Relaxed structures from a DFT study of interstitial H in amorphous In-W oxide (In:W = 14:1)

They can include metastable forms and reference structures, such as a clean host or a free molecule. Learned potentials proposed many of the starting structures, and made any amorphous part.

A periodic cell (HIn56O96W4, charge -1), relaxed in HSE06:
157
Lattice="12.7153 0 0 0 12.7153 0 0 0 12.7153" pbc="T T T"
O 12.472 12.635 0.015
O 11.288 4.073 0.071
In 0.643 4.469 0.094
In 7.604 4.54 0.135
O 5.304 0.99 0.188
In 3.055 1.577 0.222
In 6.339 7.904 0.307
O 9.743 6.661 0.451
O 4.728 9.395 0.517
In 4.839 11.585 0.506
O 2.847 12.231 0.528
O 1.113 2.449 0.703
O 4.837 6.55 0.803
In 11.514 11.035 0.85
O 2.337 5.305 0.959
O 8.038 8.717 1.105
In 8.512 10.713 1.098
In 3.293 8.149 1.425
O 1.049 7.888 1.625
O 6.036 4.049 1.719
O 7.646 0.96 1.936
In 5.637 2.032 1.931
O 8.668 4.229 1.872
O 10.457 9.079 1.85
W 9.444 7.541 1.975
O 11.156 2.082 2.081
In 4.198 5.033 2.134
O 10.007 11.821 2.082
In 10.731 4.181 2.178
O 3.418 1.829 2.415
O 0.081 4.462 2.434
O 5.059 11.949 2.54
O 7.855 6.81 2.654
In 1.355 2.748 2.803
O 12.614 11.042 2.773
In 9.658 1.02 2.909
In 1.354 6.027 2.876
O 10.602 6.41 2.922
O 3.306 6.842 3.026
O 2.703 9.54 2.968
In 0.718 9.169 3.277
O 8.05 10.706 3.335
O 2.68 4.269 3.432
In 7.326 4.899 3.367
O 5.551 9.01 3.592
In 6.863 12.406 3.59
In 10.302 10.527 3.789
In 4.161 10.552 3.942
O 5.798 1.847 3.985
O 5.296 5.224 4.007
O 9.916 3.58 4.133
O 9.398 8.5 4.058
In 3.843 0.85 4.276
In 4.81 7.28 4.407
In 0.337 12.367 4.442
O 0.836 1.688 4.511
O 0.475 7.075 4.479
In 7.433 8.972 4.502
O 8.412 0.782 4.631
O 10.899 12.489 4.598
O 11.869 9.391 4.713
O 2.504 11.926 4.716
In 11.011 7.318 4.853
O 5.312 12.063 4.989
In 3.743 4.292 5.262
O 7.651 4.283 5.381
O 6.656 7.282 5.455
In 7.151 2.249 5.551
O 3.441 2.231 5.777
O 9.72 5.824 5.825
W 10.001 4.005 5.867
O 3.47 6.865 5.886
O 11.722 3.754 6.023
O 1.871 4.545 6.089
O 4.163 9.854 6.219
O 7.427 10.332 6.175
In 9.981 0.423 6.385
In 1.416 6.586 6.383
In 0.963 2.721 6.496
O 0.343 11.547 6.467
O 9.153 2.5 6.555
O 5.134 4.369 6.836
In 6.738 5.748 6.78
O 10.117 10.706 6.845
In 2.401 11.008 6.763
O 11.225 7.702 6.871
In 12.061 9.621 6.856
In 5.631 11.357 6.868
O 6.172 1.155 6.969
O 1.497 8.964 7.064
O 11.624 1.31 7.416
In 3.884 8.14 7.491
H 0.063 6.257 7.589
O 3.908 12.293 7.601
In 4.208 1.747 7.65
O 8.706 8.546 7.708
W 8.547 10.32 7.729
O 8.582 12.45 7.736
O 1.689 1.372 7.99
O 10.065 4.515 8.038
In 9.875 6.731 8.073
O 5.452 6.89 8.172
O 0.511 3.743 8.43
O 2.575 6.429 8.361
In 0.136 12.63 8.387
In 4.109 5.115 8.48
O 6.71 10.759 8.52
O 7.913 5.928 8.617
In 7.277 1.104 8.767
In 11.348 2.914 8.903
O 12.066 9.651 8.912
O 1.757 11.398 8.949
O 6.734 3.149 9.019
O 3.573 3.187 9.084
O 3.52 9.233 9.148
In 0.802 5.704 9.311
In 1.378 9.267 9.298
O 9.462 2.089 9.432
In 8.517 3.975 9.465
O 5.134 1.053 9.561
O 8.908 10.333 9.59
In 3.618 12.272 9.701
In 1.628 2.591 9.868
O 11.462 12.079 9.852
In 6.511 6.794 10.007
O 11.626 4.921 10.218
O 0.669 7.548 10.197
O 10.226 7.122 10.318
O 4.976 5.288 10.405
O 7.742 0.08 10.531
In 10.885 10.097 10.515
In 9.858 0.323 10.576
O 12.361 2.123 10.617
In 5.263 2.926 10.636
In 6.924 10.783 10.624
O 2.377 0.841 10.902
O 1.701 4.602 10.939
O 6.178 8.682 10.929
O 4.79 11.181 11.004
In 4.002 9.189 11.15
O 9.207 4.716 11.317
O 1.983 9.962 11.358
W 10.719 5.808 11.452
O 7.047 2.881 11.797
In 3.506 5.494 11.895
O 7.158 6.319 11.933
In 1.378 11.84 11.857
O 2.895 7.563 12.034
O 12.176 9.686 12.141
O 9.816 10.992 12.122
O 3.946 3.353 12.219
In 0.782 8.107 12.189
O 9.655 1.232 12.39
O 12.216 6.378 12.398
In 7.529 0.942 12.49
In 11.663 1.864 12.689
O 6.959 11.418 12.697

A periodic cell (HIn56O96W4, charge -1), relaxed in r2SCAN:
157
Lattice="12.7153 0 0 0 12.7153 0 0 0 12.7153" pbc="T T T"
O 12.495 0.08 0.067
O 5.251 1.004 0.137
O 11.213 4.179 0.058
In 0.578 4.529 0.129
In 2.941 1.541 0.151
In 7.574 4.526 0.182
In 6.272 7.962 0.347
In 4.773 11.59 0.435
O 2.762 12.18 0.374
O 4.676 9.428 0.471
O 1.065 2.511 0.676
O 9.641 6.54 0.686
O 4.791 6.622 0.918
In 11.518 11.213 0.88
O 2.297 5.36 0.986
In 8.524 10.656 1.034
O 8.012 8.659 1.174
In 3.291 8.158 1.456
O 1.054 7.94 1.626
O 5.978 4.056 1.701
O 7.552 1.027 1.925
In 5.526 2.024 1.93
O 8.61 4.201 1.933
O 10.417 9.091 1.886
O 11.128 2.151 2.074
In 4.15 5.045 2.149
O 9.927 11.868 2.06
In 10.689 4.259 2.191
W 9.393 7.573 2.155
O 3.341 1.77 2.381
O 0.048 4.492 2.454
O 5.046 11.96 2.48
O 12.656 11.181 2.728
In 1.319 2.746 2.769
In 9.608 1.096 2.881
In 1.308 6.051 2.937
O 7.817 6.862 2.932
O 10.622 6.406 3.019
O 2.751 9.594 2.965
O 3.228 6.854 3.113
In 0.751 9.293 3.22
O 8.047 10.616 3.302
In 7.264 4.854 3.401
O 2.664 4.244 3.454
O 5.539 8.988 3.543
In 6.88 12.323 3.457
In 10.252 10.562 3.778
O 5.614 2.172 4.023
O 5.284 5.282 4.038
In 4.211 10.613 3.963
O 9.856 3.566 4.127
O 9.425 8.488 4.12
In 3.795 0.945 4.33
In 4.75 7.306 4.441
In 0.308 12.431 4.439
O 0.862 1.725 4.513
O 0.498 7.138 4.541
In 7.406 8.859 4.485
O 8.311 0.754 4.559
O 11.894 9.475 4.605
O 10.836 12.522 4.562
O 2.542 11.969 4.713
In 11.112 7.327 4.906
O 5.399 12.216 4.952
In 3.738 4.33 5.28
In 7.106 2.265 5.487
O 7.68 4.336 5.458
O 6.474 7.422 5.753
O 3.308 2.296 5.867
W 10.003 3.887 5.89
O 9.932 5.784 5.919
O 11.7 3.472 6.019
O 1.868 4.712 6.122
O 3.579 7.001 6.095
O 7.469 10.205 6.136
O 4.305 10.039 6.154
In 9.802 0.273 6.358
O 0.364 11.583 6.41
O 9.09 2.37 6.482
In 1.061 2.821 6.502
In 1.47 6.802 6.487
H 10.896 8.195 6.522
In 2.484 11.071 6.742
In 12.077 9.687 6.75
O 10.089 10.752 6.829
O 5.071 4.382 6.906
In 6.783 5.691 6.905
O 1.427 9.02 6.929
In 5.892 11.645 6.878
O 6.167 1.267 6.996
In 4.551 8.381 7.379
O 11.348 1.018 7.562
O 12.253 6.587 7.586
O 8.211 12.338 7.588
O 4.009 12.397 7.589
In 4.258 1.89 7.694
O 8.976 8.405 7.715
W 8.558 10.14 7.706
O 1.509 1.388 8.008
O 9.974 4.249 7.985
In 10.214 6.434 8.034
O 5.538 6.816 8.303
O 0.333 3.776 8.441
In 0.096 12.508 8.391
In 3.952 5.26 8.474
O 2.319 6.452 8.453
O 6.645 10.382 8.456
O 8.1 5.953 8.704
In 7.328 1.215 8.809
In 11.249 2.708 8.823
O 12.077 9.71 8.811
O 1.829 11.348 8.833
O 6.728 3.278 8.99
O 3.591 9.109 9.022
O 3.465 3.275 9.086
In 1.441 9.152 9.147
In 0.539 5.766 9.324
O 9.343 1.967 9.517
O 8.966 10.382 9.535
O 5.141 1.152 9.596
In 8.535 3.959 9.63
In 3.6 12.341 9.68
In 1.516 2.652 9.859
O 11.187 5.535 10.015
In 6.603 6.736 10.098
O 11.648 12.005 10.094
O 0.505 7.662 10.243
O 4.914 5.303 10.423
O 7.712 0.013 10.505
In 10.945 9.887 10.549
O 12.232 2.251 10.639
In 5.217 3.038 10.63
In 6.904 10.742 10.557
In 9.865 0.12 10.675
O 2.26 0.856 10.825
O 1.547 4.657 10.941
O 6.206 8.67 10.945
O 4.798 11.189 10.919
O 10.171 7.757 11.058
In 4.012 9.179 11.057
O 2.022 9.957 11.185
O 9.133 4.912 11.384
W 10.593 6.123 11.641
O 7.071 2.912 11.721
In 1.195 11.775 11.72
In 3.402 5.495 11.875
O 2.907 7.57 12.001
O 7.067 6.324 12.056
O 9.843 10.952 12.089
O 3.862 3.364 12.225
In 0.84 8.209 12.191
O 12.349 9.911 12.213
O 9.589 1.179 12.428
In 7.45 0.933 12.453
O 12.218 6.458 12.453
In 11.572 1.957 12.667
O 6.937 11.389 12.686

A periodic cell (HIn56O96W4, charge -1), relaxed in HSE06:
157
Lattice="12.7153 0 0 0 12.7153 0 0 0 12.7153" pbc="T T T"
O 11.25 4.1 0.111
In 0.617 4.505 0.15
O 5.276 1.021 0.206
In 3.038 1.627 0.245
In 7.537 4.569 0.17
In 6.308 7.942 0.285
O 9.692 6.685 0.465
O 4.719 9.44 0.509
In 4.809 11.618 0.52
O 2.826 12.282 0.552
O 1.086 2.477 0.738
In 11.463 11.098 0.797
O 4.827 6.59 0.856
O 2.325 5.343 0.995
O 8.013 8.744 1.086
In 8.468 10.743 1.079
In 3.316 8.163 1.438
O 6.001 4.084 1.749
O 1.02 7.924 1.656
O 10.43 9.124 1.832
O 7.614 0.975 1.923
In 5.623 2.065 1.95
O 8.621 4.301 1.907
W 9.424 7.596 1.977
O 11.108 2.137 2.108
O 9.968 11.831 2.067
In 10.698 4.241 2.202
In 4.167 5.07 2.173
O 3.413 1.885 2.443
O 0.064 4.509 2.438
O 12.673 11.232 2.642
O 5.034 11.996 2.566
O 7.848 6.904 2.736
In 1.345 2.795 2.834
In 9.616 1.032 2.863
In 1.321 6.082 2.934
O 10.594 6.471 2.904
O 2.732 9.623 2.89
O 3.266 6.891 3.067
In 0.738 9.378 3.12
O 8.011 10.712 3.333
In 7.306 4.978 3.419
O 2.643 4.322 3.48
O 5.514 8.999 3.612
In 6.849 12.429 3.604
In 10.249 10.573 3.798
O 5.807 1.854 4.003
O 5.269 5.244 4.038
In 4.166 10.574 3.96
O 9.419 8.561 4.066
O 9.911 3.824 4.17
In 3.852 0.871 4.295
In 0.325 12.42 4.412
O 0.826 1.722 4.53
In 4.761 7.29 4.476
In 7.417 8.924 4.465
O 8.412 0.808 4.608
O 0.381 6.966 4.587
O 11.954 9.484 4.567
O 10.889 12.507 4.569
O 2.509 11.951 4.715
In 11.033 7.379 4.818
O 5.34 12.053 5.034
In 3.692 4.332 5.31
O 7.669 4.36 5.444
In 7.178 2.302 5.542
O 6.635 7.269 5.478
O 3.445 2.245 5.8
W 10.012 4.062 5.932
O 3.376 6.82 5.903
O 9.88 5.949 5.984
O 11.703 3.702 6.056
O 1.811 4.517 6.144
O 4.131 9.851 6.216
O 7.457 10.213 6.197
In 9.965 0.408 6.373
O 0.338 11.604 6.446
O 9.174 2.5 6.503
In 0.935 2.695 6.548
In 1.245 6.504 6.456
H 11.033 8.165 6.513
In 12.106 9.686 6.758
O 10.139 10.753 6.765
In 2.4 11.07 6.772
O 5.084 4.393 6.88
In 6.715 5.773 6.862
In 5.638 11.284 6.893
O 6.227 1.221 6.978
O 1.475 9.029 7.054
O 11.578 1.298 7.438
In 3.75 8.141 7.47
O 3.942 12.317 7.602
In 4.287 1.811 7.651
O 12.228 6.517 7.743
O 9 8.519 7.702
W 8.608 10.273 7.703
O 8.561 12.401 7.716
O 1.647 1.363 8.03
O 9.989 4.448 8.059
In 10.149 6.667 8.112
O 5.351 6.91 8.18
O 2.381 6.412 8.327
In 0.103 12.638 8.407
O 0.445 3.745 8.467
In 3.99 5.161 8.485
O 6.735 10.647 8.5
O 7.914 5.979 8.657
In 7.328 1.146 8.77
O 11.992 9.583 8.826
In 11.289 2.885 8.927
O 1.739 11.408 8.941
O 6.705 3.19 9.027
O 3.531 3.21 9.085
O 3.45 9.196 9.159
In 1.314 9.283 9.296
In 0.63 5.741 9.378
O 9.385 2.067 9.466
In 8.469 4.014 9.524
O 5.131 1.095 9.562
O 8.903 10.311 9.574
In 3.591 12.342 9.691
O 11.427 12.034 9.838
In 1.584 2.628 9.885
In 6.466 6.815 9.996
O 11.524 4.881 10.272
O 0.676 7.596 10.275
O 4.893 5.335 10.399
O 10.246 7.152 10.371
O 7.715 0.072 10.524
In 10.857 10.045 10.482
In 9.845 0.275 10.63
O 12.309 2.111 10.632
In 5.226 2.977 10.626
In 6.886 10.791 10.599
O 2.357 0.885 10.917
O 6.138 8.705 10.92
O 1.635 4.629 10.975
O 4.75 11.214 10.982
In 3.954 9.23 11.15
O 9.148 4.745 11.375
O 1.935 10.007 11.382
W 10.673 5.823 11.511
O 7.006 2.916 11.802
In 3.455 5.523 11.912
O 7.09 6.333 11.934
In 1.368 11.896 11.875
O 2.884 7.602 12.075
O 12.104 9.684 12.143
O 9.771 11.029 12.083
O 3.919 3.392 12.222
In 0.762 8.149 12.234
O 9.616 1.242 12.416
O 12.188 6.393 12.427
In 7.478 0.967 12.469
In 11.619 1.914 12.702
O 6.915 11.441 12.684
O 12.417 12.684 12.665

A periodic cell (HIn56O96W4, charge -1), relaxed in r2SCAN:
157
Lattice="12.7153 0 0 0 12.7153 0 0 0 12.7153" pbc="T T T"
O 5.238 0.968 0.098
O 11.138 4.17 0.143
In 0.542 4.391 0.064
In 2.947 1.522 0.158
In 7.57 4.499 0.203
O 12.423 12.564 0.248
O 2.69 12.166 0.311
In 6.259 7.926 0.353
In 4.699 11.598 0.445
O 4.63 9.406 0.467
O 1.037 2.409 0.7
O 9.583 6.413 0.818
O 4.718 6.586 0.824
In 11.482 10.855 0.876
O 2.256 5.249 0.984
O 7.97 8.637 1.248
In 8.277 10.692 1.284
In 3.229 8.16 1.423
O 1.051 7.975 1.554
O 5.96 4.053 1.714
In 5.592 2.003 1.85
O 7.622 0.889 1.867
O 10.434 8.985 1.938
O 11.082 2.111 2.035
O 8.571 4.066 1.958
O 9.958 11.704 2.06
In 4.144 5.008 2.158
W 9.347 7.508 2.224
In 10.653 4.208 2.263
O 3.402 1.808 2.375
O 0.023 4.432 2.449
O 5.096 11.934 2.463
In 9.657 0.941 2.824
In 1.335 2.75 2.774
In 1.3 6.008 2.817
O 12.619 10.987 2.771
O 3.252 6.823 3.042
O 7.776 6.787 2.981
O 2.761 9.526 3.035
O 10.595 6.369 3.108
In 0.76 9.156 3.299
In 7.272 4.786 3.439
O 8.003 10.701 3.423
O 2.651 4.254 3.477
O 5.59 9.025 3.57
In 6.842 12.454 3.579
In 10.248 10.535 3.888
In 4.22 10.635 3.923
O 5.816 2.016 3.951
O 5.278 5.265 4.067
O 9.824 3.766 4.223
O 9.36 8.474 4.199
In 3.817 1.017 4.329
In 0.373 12.411 4.33
O 0.569 7.182 4.361
In 4.776 7.315 4.359
O 0.878 1.724 4.511
O 10.923 12.568 4.464
O 8.422 0.788 4.576
O 2.564 12.011 4.628
In 7.388 8.967 4.671
O 11.816 9.347 4.685
In 11.117 7.273 4.938
O 5.303 12.252 4.964
In 3.658 4.45 5.33
In 7.228 2.287 5.51
O 7.617 4.376 5.53
O 6.355 7.516 5.839
O 3.381 2.364 5.86
O 11.734 3.682 6.016
W 10.021 4.043 5.999
O 9.823 5.927 6.046
O 3.539 6.919 5.987
O 1.752 4.742 6.119
O 7.457 10.525 6.112
O 4.344 10.076 6.189
In 9.977 0.403 6.278
O 0.421 11.616 6.322
In 1.43 6.872 6.369
O 9.157 2.462 6.528
In 1.004 2.82 6.503
O 10.164 10.77 6.561
In 12.216 9.661 6.697
In 2.535 11.189 6.679
In 6.682 5.73 6.922
O 12.027 7.417 6.86
O 1.633 9.098 6.889
In 5.815 11.654 6.887
O 6.326 1.21 7.006
O 4.995 4.365 6.975
In 4.408 8.338 7.307
O 8.821 8.621 7.444
O 11.474 1.15 7.527
O 4.019 12.541 7.539
In 4.46 2.043 7.659
W 8.669 10.38 7.664
O 8.588 12.456 7.689
O 1.491 1.442 8.011
O 10.04 4.359 8.047
In 10.064 6.757 8.168
O 5.381 6.818 8.318
In 0.13 12.485 8.324
O 2.17 6.463 8.383
O 0.302 3.854 8.471
In 3.853 5.275 8.542
O 6.837 10.609 8.521
O 7.934 5.966 8.699
O 12.261 10.121 8.689
In 7.47 1.202 8.844
O 1.953 11.419 8.795
In 11.255 2.718 8.969
O 6.721 3.232 9.025
O 3.488 3.265 9.106
O 3.616 9.04 9.066
In 1.526 9.285 9.101
In 0.539 5.742 9.439
O 9.439 10.44 9.402
In 8.533 4.011 9.538
O 5.214 1.153 9.591
O 9.363 2.023 9.586
In 3.62 12.465 9.646
In 1.542 2.669 9.836
O 0.307 7.773 10.041
In 11.103 8.928 9.989
O 11.266 5.433 10.143
In 6.508 6.727 10.106
O 11.993 12.396 10.228
O 4.885 5.286 10.444
O 7.791 12.596 10.479
In 6.755 10.741 10.615
In 9.95 12.366 10.597
In 5.241 3.004 10.678
O 2.26 0.912 10.821
O 12.319 2.524 10.827
O 1.617 4.694 10.94
O 4.694 11.192 10.907
O 6.158 8.668 10.96
In 3.915 9.194 11.103
O 1.867 9.965 11.198
O 10.022 7.543 11.297
O 9.104 4.778 11.39
In 1.061 11.882 11.579
O 7.048 2.828 11.824
W 10.592 5.899 11.76
In 3.425 5.495 11.936
O 2.784 7.553 11.937
O 11.965 9.644 11.947
H 9.669 9.763 11.976
O 7.059 6.295 12.057
In 0.735 8.199 12.137
O 3.867 3.348 12.247
O 9.551 10.693 12.218
O 9.678 0.83 12.318
In 7.538 0.854 12.399
O 12.281 6.377 12.454
In 11.558 1.753 12.671
O 6.848 11.357 12.694

A periodic cell (HIn56O96W4, charge -1), relaxed in HSE06:
157
Lattice="12.7153 0 0 0 12.7153 0 0 0 12.7153" pbc="T T T"
O 5.246 0.976 0.137
O 11.159 4.154 0.139
In 0.56 4.387 0.08
In 2.982 1.563 0.171
In 7.566 4.524 0.195
O 12.401 12.565 0.243
In 6.271 7.914 0.303
O 2.716 12.22 0.312
O 4.638 9.422 0.494
In 4.709 11.623 0.488
O 1.062 2.416 0.716
O 9.607 6.435 0.799
O 4.727 6.596 0.799
In 11.494 10.846 0.87
O 2.276 5.25 0.975
O 7.964 8.633 1.211
In 8.275 10.676 1.282
In 3.243 8.171 1.44
O 1.062 7.972 1.567
O 5.968 4.066 1.721
O 7.636 0.871 1.86
In 5.632 2.027 1.855
O 10.416 9 1.927
O 11.032 2.108 2.013
O 8.57 4.12 1.954
In 4.161 5.031 2.148
O 9.966 11.684 2.051
In 10.659 4.202 2.248
W 9.355 7.51 2.199
O 3.429 1.828 2.391
O 0.035 4.433 2.439
O 5.072 11.931 2.508
In 9.656 0.904 2.814
In 1.359 2.756 2.784
In 1.323 6.008 2.797
O 12.634 10.982 2.769
O 7.796 6.794 2.926
O 3.285 6.831 3.032
O 2.756 9.532 3.047
O 10.6 6.399 3.086
In 0.766 9.15 3.293
In 7.284 4.825 3.448
O 8.002 10.705 3.411
O 2.657 4.27 3.454
O 5.579 9.035 3.645
In 6.84 12.447 3.588
O 5.86 1.944 3.94
In 10.261 10.517 3.865
In 4.214 10.613 3.965
O 5.269 5.232 4.054
O 9.871 3.846 4.221
O 9.371 8.49 4.183
In 3.864 0.976 4.305
O 0.569 7.164 4.332
In 0.38 12.396 4.341
In 4.804 7.291 4.385
O 0.855 1.715 4.498
O 10.93 12.527 4.477
O 8.44 0.78 4.564
In 7.404 8.981 4.688
O 11.839 9.353 4.689
O 2.572 12.014 4.654
In 11.111 7.289 4.916
O 5.321 12.209 4.994
In 3.667 4.392 5.303
In 7.248 2.267 5.506
O 7.622 4.348 5.513
O 6.498 7.372 5.666
O 3.447 2.323 5.833
O 3.484 6.903 5.933
O 11.723 3.683 6.041
W 10.024 4.059 5.994
O 9.848 5.947 6.044
O 1.761 4.675 6.086
O 7.47 10.522 6.135
In 9.987 0.395 6.277
In 1.384 6.772 6.325
O 4.317 10.055 6.259
O 0.438 11.599 6.338
O 9.189 2.466 6.487
In 0.971 2.8 6.499
O 10.179 10.754 6.603
In 12.277 9.633 6.696
In 2.543 11.231 6.71
O 12.078 7.425 6.804
In 6.657 5.741 6.897
In 5.807 11.6 6.912
O 6.353 1.22 7.02
O 4.996 4.373 6.951
O 1.716 9.091 6.969
In 4.026 8.32 7.369
O 11.463 1.153 7.54
O 8.788 8.643 7.47
O 4.04 12.537 7.574
In 4.49 2.029 7.655
W 8.69 10.391 7.68
O 8.62 12.466 7.695
O 1.465 1.448 7.995
O 10.004 4.391 8.031
In 10.024 6.756 8.153
O 5.305 6.881 8.23
O 2.169 6.418 8.324
In 0.114 12.5 8.333
O 0.292 3.863 8.481
In 3.857 5.251 8.508
O 6.866 10.661 8.547
O 7.861 5.976 8.683
O 12.244 10.088 8.68
O 1.944 11.461 8.82
In 7.497 1.206 8.851
In 11.236 2.739 8.97
O 6.707 3.23 9.058
O 3.485 3.251 9.071
O 3.527 9.026 9.19
In 1.474 9.364 9.187
In 0.56 5.748 9.45
O 9.456 10.425 9.413
In 8.503 4.055 9.529
O 5.215 1.162 9.605
O 9.336 2.103 9.559
In 3.625 12.496 9.67
In 1.536 2.677 9.817
In 6.42 6.779 10.041
In 11.093 8.859 9.953
O 0.325 7.766 10.06
O 11.299 5.39 10.157
O 11.995 12.355 10.229
O 4.836 5.327 10.404
O 7.807 12.603 10.488
In 6.72 10.772 10.625
In 9.966 12.287 10.636
In 5.25 3.012 10.673
O 2.268 0.946 10.825
O 12.319 2.483 10.805
O 1.616 4.695 10.946
O 4.673 11.214 10.932
O 6.124 8.691 10.955
In 3.87 9.242 11.182
O 10.03 7.486 11.269
O 1.815 10.013 11.269
O 9.117 4.761 11.395
In 1.083 11.955 11.606
W 10.609 5.868 11.745
O 7.027 2.833 11.869
In 3.42 5.522 11.927
O 7.026 6.28 11.979
O 2.76 7.583 11.983
O 11.897 9.579 11.962
H 9.73 9.781 11.985
O 3.882 3.37 12.219
In 0.704 8.193 12.166
O 9.55 10.698 12.223
O 9.686 0.834 12.28
In 7.558 0.866 12.397
O 12.281 6.357 12.46
In 11.543 1.76 12.657
O 6.85 11.369 12.702
